Relaxed surfaces of MnVO4 (Imma)

Miller indices refer to the conventional cell with roughly a = 5.9 Å, b = 6.3 Å, c = 7.2 Å. A slab's termination, or an adsorbate's site, needn't be the most stable one. Unless it was free, the lattice is the bulk crystal's, which may come from another functional.

A (001) slab with H added as an adsorbate (1 H, 12 Mn, 48 O and 12 V atoms, net moment 1 μB), relaxed in r2SCAN+U with the first 24 atoms held:
73
Lattice="5.7843 0 0 0 12.4015 0 0 0 24.1873" pbc="T T F"
O 4.48 1.55 5.812
O 4.482 7.752 5.805
O 1.422 1.55 6.146
O 1.425 7.752 6.144
V 5.661 1.55 6.898
V 5.66 7.751 6.894
O 2.864 3.419 7.193
O 2.864 5.881 7.192
O 2.864 9.621 7.192
O 2.864 12.084 7.194
O 5.753 3.422 7.281
Mn 1.416 4.65 7.339
O 5.752 5.879 7.272
O 5.752 9.624 7.273
Mn 1.416 10.852 7.34
O 5.753 12.081 7.282
Mn 4.312 4.651 7.39
Mn 4.312 10.852 7.391
V 2.762 1.55 7.557
V 2.76 7.751 7.554
O 4.294 1.55 8.413
O 4.294 7.752 8.407
O 1.618 1.55 8.718
O 1.616 7.752 8.715
O 4.258 4.667 9.526
O 1.563 10.876 9.546
O 1.541 4.663 9.61
O 4.276 10.876 9.583
V 2.951 4.665 10.555
V 2.895 10.859 10.558
O 0.029 9.02 10.747
O 0.029 0.308 10.798
Mn 4.37 1.562 10.752
O 0.041 2.817 10.75
O 0.044 6.495 10.79
Mn 4.372 7.756 10.766
Mn 1.479 1.561 10.937
O 2.927 2.819 10.917
O 2.929 6.494 10.947
O 2.929 9.023 10.91
O 2.926 0.305 10.956
Mn 1.478 7.765 10.992
V 0.078 4.657 11.13
V 5.783 10.85 11.126
O 4.432 4.636 12.061
O 1.382 10.849 12.096
O 4.45 10.85 12.135
O 1.349 4.626 12.201
O 4.509 1.693 13.02
O 4.506 7.761 12.968
O 1.385 7.86 13.261
O 1.371 1.651 13.371
Mn 4.27 4.701 14.125
V 5.647 7.761 14.147
V 5.628 1.469 14.183
Mn 1.42 10.86 14.278
Mn 4.276 10.86 14.33
O 2.757 5.984 14.389
O 2.85 9.661 14.412
O 2.844 12.122 14.354
O 5.736 12.087 14.42
Mn 1.427 4.718 14.454
O 0.035 5.958 14.512
O 5.738 9.662 14.513
O 2.78 3.41 14.642
V 2.737 7.779 14.807
V 2.736 1.592 14.892
O 0.028 3.383 14.895
O 4.296 7.8 15.545
O 4.328 1.503 15.609
H 5.713 3.231 15.845
O 1.557 7.831 15.898
O 1.572 1.444 15.993

A (001) slab with H added as an adsorbate (1 H, 12 Mn, 48 O and 12 V atoms, net moment 1 μB), relaxed in r2SCAN+U with the first 24 atoms held:
73
Lattice="5.7843 0 0 0 12.4015 0 0 0 24.1873" pbc="T T F"
O 4.48 1.55 5.812
O 4.482 7.752 5.805
O 1.422 1.55 6.146
O 1.425 7.752 6.144
V 5.661 1.55 6.898
V 5.66 7.751 6.894
O 2.864 3.419 7.193
O 2.864 5.881 7.192
O 2.864 9.621 7.192
O 2.864 12.084 7.194
O 5.753 3.422 7.281
Mn 1.416 4.65 7.339
O 5.752 5.879 7.272
O 5.752 9.624 7.273
Mn 1.416 10.852 7.34
O 5.753 12.081 7.282
Mn 4.312 4.651 7.39
Mn 4.312 10.852 7.391
V 2.762 1.55 7.557
V 2.76 7.751 7.554
O 4.294 1.55 8.413
O 4.294 7.752 8.407
O 1.618 1.55 8.718
O 1.616 7.752 8.715
O 1.574 4.662 9.481
O 1.556 10.877 9.539
O 4.295 4.664 9.648
O 4.27 10.872 9.588
V 2.829 4.663 10.548
V 2.88 10.86 10.557
O 0.014 0.309 10.802
Mn 4.351 1.559 10.763
O 0.007 2.817 10.766
O 0.014 6.495 10.791
Mn 4.355 7.758 10.754
O 0.024 9.016 10.751
Mn 1.46 1.564 10.95
O 2.911 2.821 10.919
O 2.911 6.491 10.939
O 2.911 9.021 10.912
O 2.911 0.303 10.958
Mn 1.462 7.758 10.998
V 5.708 4.655 11.132
V 5.773 10.851 11.121
O 1.41 4.643 12.017
O 1.38 10.85 12.084
O 4.449 10.848 12.135
O 4.502 4.629 12.254
O 4.523 7.797 12.984
O 1.347 1.683 13.244
O 4.492 1.652 13.153
O 1.408 7.761 13.267
Mn 1.464 4.696 14.087
V 5.745 1.466 14.21
V 5.666 7.752 14.155
Mn 1.456 10.854 14.265
Mn 4.313 10.852 14.317
O 2.882 12.112 14.306
O 2.97 5.972 14.413
O 2.877 9.648 14.375
O 5.783 12.083 14.438
Mn 4.305 4.712 14.494
O 5.783 9.657 14.492
O 2.959 3.392 14.568
O 5.696 5.946 14.551
V 2.87 1.578 14.849
V 2.803 7.773 14.806
O 5.723 3.385 14.916
O 4.327 7.868 15.583
O 4.293 1.422 15.724
O 1.524 1.494 15.803
H 0.05 3.236 15.866
O 1.596 7.786 15.874

A (001) slab with H added as an adsorbate (1 H, 12 Mn, 48 O and 12 V atoms, net moment 1 μB), relaxed in r2SCAN+U with the first 24 atoms held:
73
Lattice="5.7843 0 0 0 12.4015 0 0 0 24.1873" pbc="T T F"
O 4.48 1.55 5.812
O 4.482 7.752 5.805
O 1.422 1.55 6.146
O 1.425 7.752 6.144
V 5.661 1.55 6.898
V 5.66 7.751 6.894
O 2.864 3.419 7.193
O 2.864 5.881 7.192
O 2.864 9.621 7.192
O 2.864 12.084 7.194
O 5.753 3.422 7.281
Mn 1.416 4.65 7.339
O 5.752 5.879 7.272
O 5.752 9.624 7.273
Mn 1.416 10.852 7.34
O 5.753 12.081 7.282
Mn 4.312 4.651 7.39
Mn 4.312 10.852 7.391
V 2.762 1.55 7.557
V 2.76 7.751 7.554
O 4.294 1.55 8.413
O 4.294 7.752 8.407
O 1.618 1.55 8.718
O 1.616 7.752 8.715
O 4.256 4.662 9.512
O 1.563 10.878 9.546
O 1.53 4.657 9.628
O 4.279 10.876 9.585
V 2.965 4.663 10.551
V 2.895 10.858 10.558
O 0.034 0.31 10.808
Mn 4.373 1.562 10.787
O 0.048 2.816 10.774
O 0.048 6.491 10.796
Mn 4.373 7.754 10.761
O 0.03 9.017 10.753
Mn 1.483 1.559 10.93
O 2.926 2.819 10.919
O 2.928 6.493 10.93
O 2.927 9.02 10.905
O 2.926 0.302 10.963
Mn 1.479 7.763 10.988
V 0.101 4.654 11.142
V 0 10.852 11.126
O 4.418 4.637 12.042
O 1.386 10.849 12.092
O 4.449 10.85 12.13
O 1.35 4.628 12.23
O 4.489 1.705 13.031
O 4.471 7.733 12.969
O 1.349 7.822 13.24
O 1.492 1.674 13.494
Mn 4.244 4.705 14.09
V 5.627 7.755 14.138
V 5.49 1.633 14.318
O 2.847 9.635 14.337
Mn 1.388 10.835 14.273
Mn 4.305 10.848 14.327
O 2.7 5.948 14.433
O 5.745 12.106 14.389
Mn 1.326 4.718 14.526
O 5.73 9.639 14.502
O 2.839 12.04 14.485
O 5.764 5.979 14.564
O 5.758 3.401 14.662
V 2.72 7.775 14.794
V 2.553 1.397 14.895
O 2.737 3.455 15.083
O 4.26 7.806 15.548
O 4.254 1.48 15.594
O 1.535 7.858 15.879
H 2.971 3.553 16.016
O 1.462 1.326 16.063

A (001) slab with H added as an adsorbate (1 H, 12 Mn, 48 O and 12 V atoms, net moment 1 μB), relaxed in r2SCAN+U with the first 24 atoms held:
73
Lattice="5.7843 0 0 0 12.4015 0 0 0 24.1873" pbc="T T F"
O 4.48 1.55 5.812
O 4.482 7.752 5.805
O 1.422 1.55 6.146
O 1.425 7.752 6.144
V 5.661 1.55 6.898
V 5.66 7.751 6.894
O 2.864 3.419 7.193
O 2.864 5.881 7.192
O 2.864 9.621 7.192
O 2.864 12.084 7.194
O 5.753 3.422 7.281
Mn 1.416 4.65 7.339
O 5.752 5.879 7.272
O 5.752 9.624 7.273
Mn 1.416 10.852 7.34
O 5.753 12.081 7.282
Mn 4.312 4.651 7.39
Mn 4.312 10.852 7.391
V 2.762 1.55 7.557
V 2.76 7.751 7.554
O 4.294 1.55 8.413
O 4.294 7.752 8.407
O 1.618 1.55 8.718
O 1.616 7.752 8.715
O 1.562 4.644 9.545
O 4.273 4.654 9.587
O 4.268 10.848 9.581
O 1.558 10.86 9.555
V 2.89 4.653 10.558
V 2.896 10.849 10.56
Mn 4.366 7.752 10.748
O 0.009 0.294 10.767
Mn 4.355 1.551 10.759
O 0.009 2.807 10.764
O 0.029 6.489 10.768
O 0.031 9.015 10.769
O 2.922 0.293 10.935
Mn 1.464 1.551 10.893
O 2.921 2.808 10.931
O 2.923 6.489 10.928
O 2.922 9.014 10.93
Mn 1.473 7.751 10.976
V 5.782 4.651 11.137
V 0.007 10.851 11.141
O 1.381 4.639 12.107
O 1.377 10.863 12.121
O 4.45 10.861 12.143
O 4.456 4.64 12.151
O 4.524 7.762 12.976
O 1.331 1.544 13.08
O 1.414 7.738 13.241
O 4.379 1.56 13.295
V 5.687 7.754 14.129
V 0.1 1.517 14.175
Mn 1.447 4.655 14.312
Mn 4.338 4.651 14.347
Mn 4.325 10.842 14.321
O 2.893 5.883 14.364
O 2.863 9.6 14.377
Mn 1.447 10.837 14.351
O 2.889 3.435 14.497
O 5.78 5.886 14.491
O 0.015 9.602 14.508
O 0.019 12.089 14.524
O 2.868 12.075 14.545
O 0.007 3.42 14.553
V 3.115 1.539 14.734
V 2.801 7.744 14.771
O 4.33 7.745 15.546
O 1.393 1.54 15.715
O 1.604 7.726 15.847
O 4.277 1.549 15.852
H 1.232 2.283 16.305

A (001) slab with H added as an adsorbate (1 H, 12 Mn, 48 O and 12 V atoms, net moment 1 μB), relaxed in r2SCAN+U with the first 24 atoms held:
73
Lattice="5.7843 0 0 0 12.4015 0 0 0 24.1873" pbc="T T F"
O 4.48 1.55 5.812
O 4.482 7.752 5.805
O 1.422 1.55 6.146
O 1.425 7.752 6.144
V 5.661 1.55 6.898
V 5.66 7.751 6.894
O 2.864 3.419 7.193
O 2.864 5.881 7.192
O 2.864 9.621 7.192
O 2.864 12.084 7.194
O 5.753 3.422 7.281
Mn 1.416 4.65 7.339
O 5.752 5.879 7.272
O 5.752 9.624 7.273
Mn 1.416 10.852 7.34
O 5.753 12.081 7.282
Mn 4.312 4.651 7.39
Mn 4.312 10.852 7.391
V 2.762 1.55 7.557
V 2.76 7.751 7.554
O 4.294 1.55 8.413
O 4.294 7.752 8.407
O 1.618 1.55 8.718
O 1.616 7.752 8.715
O 1.56 4.659 9.554
O 4.27 4.67 9.589
O 1.558 10.874 9.552
O 4.269 10.864 9.578
V 2.893 4.663 10.563
V 2.896 10.858 10.558
Mn 4.367 7.757 10.749
O 0.032 9.018 10.749
O 0.01 0.303 10.788
Mn 4.354 1.559 10.76
O 0.01 2.817 10.757
O 0.03 6.495 10.789
O 2.921 0.3 10.945
Mn 1.464 1.559 10.9
O 2.92 2.817 10.921
O 2.923 6.497 10.947
O 2.923 9.018 10.911
Mn 1.474 7.759 10.971
V 0.004 4.655 11.149
V 0.008 10.852 11.134
O 1.382 4.637 12.123
O 1.38 10.849 12.11
O 4.45 10.846 12.133
O 4.456 4.636 12.159
O 4.525 7.81 12.988
O 1.341 1.633 13.09
O 1.415 7.818 13.245
O 4.393 1.656 13.279
V 5.696 7.797 14.134
V 0.094 1.595 14.171
Mn 1.456 4.7 14.336
O 2.882 5.936 14.331
Mn 1.45 10.888 14.332
Mn 4.332 10.882 14.321
Mn 4.34 4.689 14.351
O 2.892 9.656 14.432
O 2.896 12.115 14.369
O 5.783 12.123 14.433
O 0.019 5.933 14.475
O 5.777 9.654 14.538
O 0.033 3.449 14.617
O 2.879 3.48 14.626
V 3.109 1.589 14.728
V 2.814 7.783 14.78
O 4.333 7.76 15.56
O 1.396 1.486 15.718
O 4.286 1.531 15.832
O 1.606 7.765 15.847
H 1.239 2.188 16.36

A (001) slab with H added as an adsorbate (1 H, 12 Mn, 48 O and 12 V atoms, net moment 1 μB), relaxed in r2SCAN+U with the first 24 atoms held:
73
Lattice="5.7843 0 0 0 12.4015 0 0 0 24.1873" pbc="T T F"
O 4.48 1.55 5.812
O 4.482 7.752 5.805
O 1.422 1.55 6.146
O 1.425 7.752 6.144
V 5.661 1.55 6.898
V 5.66 7.751 6.894
O 2.864 3.419 7.193
O 2.864 5.881 7.192
O 2.864 9.621 7.192
O 2.864 12.084 7.194
O 5.753 3.422 7.281
Mn 1.416 4.65 7.339
O 5.752 5.879 7.272
O 5.752 9.624 7.273
Mn 1.416 10.852 7.34
O 5.753 12.081 7.282
Mn 4.312 4.651 7.39
Mn 4.312 10.852 7.391
V 2.762 1.55 7.557
V 2.76 7.751 7.554
O 4.294 1.55 8.413
O 4.294 7.752 8.407
O 1.618 1.55 8.718
O 1.616 7.752 8.715
O 1.562 4.644 9.54
O 1.557 10.856 9.549
O 4.273 4.645 9.588
O 4.269 10.854 9.582
V 2.886 4.653 10.556
V 2.891 10.849 10.557
Mn 4.363 7.75 10.737
O 0.017 0.295 10.772
Mn 4.356 1.551 10.785
O 0.017 2.809 10.775
O 0.026 6.486 10.76
O 0.027 9.012 10.762
O 2.914 0.292 10.933
Mn 1.465 1.55 10.909
O 2.912 2.81 10.937
O 2.919 6.488 10.923
O 2.919 9.013 10.926
Mn 1.469 7.75 10.97
V 5.776 4.653 11.14
V 0.001 10.849 11.133
O 1.383 4.647 12.106
O 1.377 10.858 12.11
O 4.451 10.855 12.141
O 4.454 4.651 12.158
O 4.516 7.747 12.976
O 4.45 1.558 13.057
O 1.403 7.74 13.244
O 1.385 1.534 13.257
V 5.676 7.743 14.128
V 5.661 1.579 14.16
Mn 1.444 4.656 14.289
Mn 1.431 10.849 14.311
Mn 4.321 10.841 14.328
Mn 4.321 4.665 14.37
O 2.892 5.897 14.385
O 2.867 9.615 14.363
O 2.9 3.424 14.518
O 5.755 3.413 14.5
O 5.761 5.895 14.518
O 5.776 9.613 14.49
O 2.881 12.062 14.469
O 5.76 12.081 14.538
V 2.653 1.558 14.714
V 2.793 7.755 14.776
O 4.316 7.773 15.553
O 4.375 1.568 15.707
O 1.484 1.544 15.823
O 1.592 7.758 15.848
H 4.544 0.823 16.294

A (001) slab with H added as an adsorbate (1 H, 12 Mn, 48 O and 12 V atoms, net moment 1 μB), relaxed in r2SCAN+U with the first 24 atoms held:
73
Lattice="5.7843 0 0 0 12.4015 0 0 0 24.1873" pbc="T T F"
O 4.48 1.55 5.812
O 4.482 7.752 5.805
O 1.422 1.55 6.146
O 1.425 7.752 6.144
V 5.661 1.55 6.898
V 5.66 7.751 6.894
O 2.864 3.419 7.193
O 2.864 5.881 7.192
O 2.864 9.621 7.192
O 2.864 12.084 7.194
O 5.753 3.422 7.281
Mn 1.416 4.65 7.339
O 5.752 5.879 7.272
O 5.752 9.624 7.273
Mn 1.416 10.852 7.34
O 5.753 12.081 7.282
Mn 4.312 4.651 7.39
Mn 4.312 10.852 7.391
V 2.762 1.55 7.557
V 2.76 7.751 7.554
O 4.294 1.55 8.413
O 4.294 7.752 8.407
O 1.618 1.55 8.718
O 1.616 7.752 8.715
O 1.561 4.633 9.535
O 1.559 10.838 9.548
O 4.274 4.634 9.587
O 4.271 10.836 9.591
V 2.883 4.644 10.554
V 2.887 10.842 10.56
Mn 4.357 1.543 10.746
O 0.026 6.486 10.744
Mn 4.361 7.746 10.748
O 0.018 0.284 10.754
O 0.018 2.798 10.788
O 0.025 9.008 10.786
O 2.916 0.283 10.915
Mn 1.465 1.541 10.93
O 2.916 2.802 10.941
O 2.917 6.484 10.907
O 2.919 9.006 10.945
Mn 1.469 7.744 10.962
V 5.774 4.652 11.126
V 5.78 10.848 11.142
O 1.384 4.659 12.087
O 4.454 4.661 12.142
O 1.38 10.866 12.114
O 4.454 10.863 12.158
O 4.518 7.688 12.989
O 4.449 1.467 13.055
O 1.389 1.449 13.237
O 1.406 7.697 13.243
V 5.672 1.508 14.142
V 5.688 7.708 14.134
O 2.882 3.387 14.345
Mn 1.444 4.623 14.278
Mn 4.326 4.616 14.35
O 2.891 9.57 14.334
Mn 1.44 10.818 14.31
O 5.78 3.379 14.408
O 2.876 5.847 14.425
Mn 4.323 10.802 14.351
O 0 5.848 14.534
O 5.761 9.571 14.477
O 2.9 12.03 14.604
O 5.747 12.06 14.596
V 2.668 1.515 14.703
V 2.801 7.72 14.777
O 4.317 7.723 15.561
O 4.38 1.619 15.689
O 1.497 1.571 15.809
O 1.59 7.752 15.84
H 4.541 0.911 16.321

A (001) slab with H added as an adsorbate (1 H, 12 Mn, 48 O and 12 V atoms, net moment 1 μB), relaxed in r2SCAN+U with the first 24 atoms held:
73
Lattice="5.7843 0 0 0 12.4015 0 0 0 24.1873" pbc="T T F"
O 4.48 1.55 5.812
O 4.482 7.752 5.805
O 1.422 1.55 6.146
O 1.425 7.752 6.144
V 5.661 1.55 6.898
V 5.66 7.751 6.894
O 2.864 3.419 7.193
O 2.864 5.881 7.192
O 2.864 9.621 7.192
O 2.864 12.084 7.194
O 5.753 3.422 7.281
Mn 1.416 4.65 7.339
O 5.752 5.879 7.272
O 5.752 9.624 7.273
Mn 1.416 10.852 7.34
O 5.753 12.081 7.282
Mn 4.312 4.651 7.39
Mn 4.312 10.852 7.391
V 2.762 1.55 7.557
V 2.76 7.751 7.554
O 4.294 1.55 8.413
O 4.294 7.752 8.407
O 1.618 1.55 8.718
O 1.616 7.752 8.715
O 1.565 4.646 9.528
O 1.557 10.846 9.548
O 4.278 4.646 9.605
O 4.269 10.845 9.582
V 2.872 4.651 10.556
V 2.891 10.845 10.556
Mn 4.357 1.548 10.739
O 0.021 0.292 10.757
O 0.019 2.804 10.774
O 0.021 6.486 10.771
Mn 4.36 7.75 10.762
O 0.025 9.011 10.777
O 2.915 0.289 10.917
Mn 1.466 1.547 10.918
O 2.914 2.807 10.931
O 2.916 6.486 10.929
O 2.917 9.011 10.936
Mn 1.467 7.748 10.981
V 5.759 4.65 11.136
V 0.002 10.851 11.135
O 1.389 4.637 12.085
O 1.378 10.871 12.11
O 4.451 10.867 12.141
O 4.461 4.64 12.173
O 4.461 1.526 13.022
O 4.51 7.744 12.994
O 1.395 7.721 13.235
O 1.423 1.519 13.279
V 5.682 7.725 14.142
V 5.632 1.58 14.154
Mn 1.439 4.651 14.241
O 2.868 9.622 14.33
Mn 1.431 10.85 14.317
Mn 4.326 10.837 14.327
Mn 4.319 4.659 14.395
O 2.932 5.907 14.411
O 2.931 3.354 14.546
O 5.717 3.365 14.514
O 5.779 9.619 14.474
O 2.887 12.077 14.53
O 5.717 5.907 14.553
O 5.76 12.079 14.554
V 2.627 1.561 14.711
V 2.807 7.751 14.772
O 4.309 7.823 15.572
O 4.346 1.522 15.694
O 1.489 1.544 15.84
O 1.579 7.772 15.823
H 4.494 0.724 16.213

A (001) slab (12 Mn, 48 O and 12 V atoms), relaxed in r2SCAN+U with the first 24 atoms held:
72
Lattice="5.7843 0 0 0 12.4015 0 0 0 24.1873" pbc="T T F"
O 4.48 1.55 5.812
O 4.482 7.752 5.805
O 1.422 1.55 6.146
O 1.425 7.752 6.144
V 5.661 1.55 6.898
V 5.66 7.751 6.894
O 2.864 3.419 7.193
O 2.864 5.881 7.192
O 2.864 9.621 7.192
O 2.864 12.084 7.194
O 5.753 3.422 7.281
Mn 1.416 4.65 7.339
O 5.752 5.879 7.272
O 5.752 9.624 7.273
Mn 1.416 10.852 7.34
O 5.753 12.081 7.282
Mn 4.312 4.651 7.39
Mn 4.312 10.852 7.391
V 2.762 1.55 7.557
V 2.76 7.751 7.554
O 4.294 1.55 8.413
O 4.294 7.752 8.407
O 1.618 1.55 8.718
O 1.616 7.752 8.715
O 1.561 4.651 9.54
O 1.562 10.851 9.54
O 4.272 4.651 9.587
O 4.273 10.852 9.588
V 2.886 4.651 10.555
V 2.886 10.852 10.557
Mn 4.362 1.551 10.73
Mn 4.361 7.751 10.73
O 0.026 0.29 10.763
O 0.026 2.81 10.764
O 0.025 6.491 10.762
O 0.025 9.011 10.762
O 2.918 0.291 10.929
O 2.918 2.811 10.928
O 2.918 6.491 10.926
O 2.918 9.011 10.927
Mn 1.469 1.551 10.961
Mn 1.469 7.751 10.959
V 5.778 4.652 11.133
V 5.778 10.852 11.134
O 1.38 4.652 12.101
O 4.453 4.652 12.148
O 1.381 10.851 12.102
O 4.454 10.852 12.15
O 4.511 1.548 12.973
O 4.506 7.749 12.974
O 1.404 1.547 13.282
O 1.401 7.749 13.271
V 5.652 1.547 14.136
V 5.656 7.749 14.13
Mn 1.42 4.649 14.297
Mn 4.308 4.648 14.349
Mn 1.42 10.848 14.298
O 2.86 3.421 14.418
O 2.861 5.877 14.406
O 2.861 9.62 14.407
Mn 4.308 10.849 14.351
O 2.86 12.077 14.419
O 5.758 3.418 14.494
O 5.756 5.88 14.493
O 5.756 9.617 14.493
O 5.757 12.079 14.497
V 2.767 1.548 14.794
V 2.771 7.749 14.789
O 4.317 1.549 15.543
O 4.314 7.748 15.544
O 1.588 1.549 15.882
O 1.583 7.749 15.869
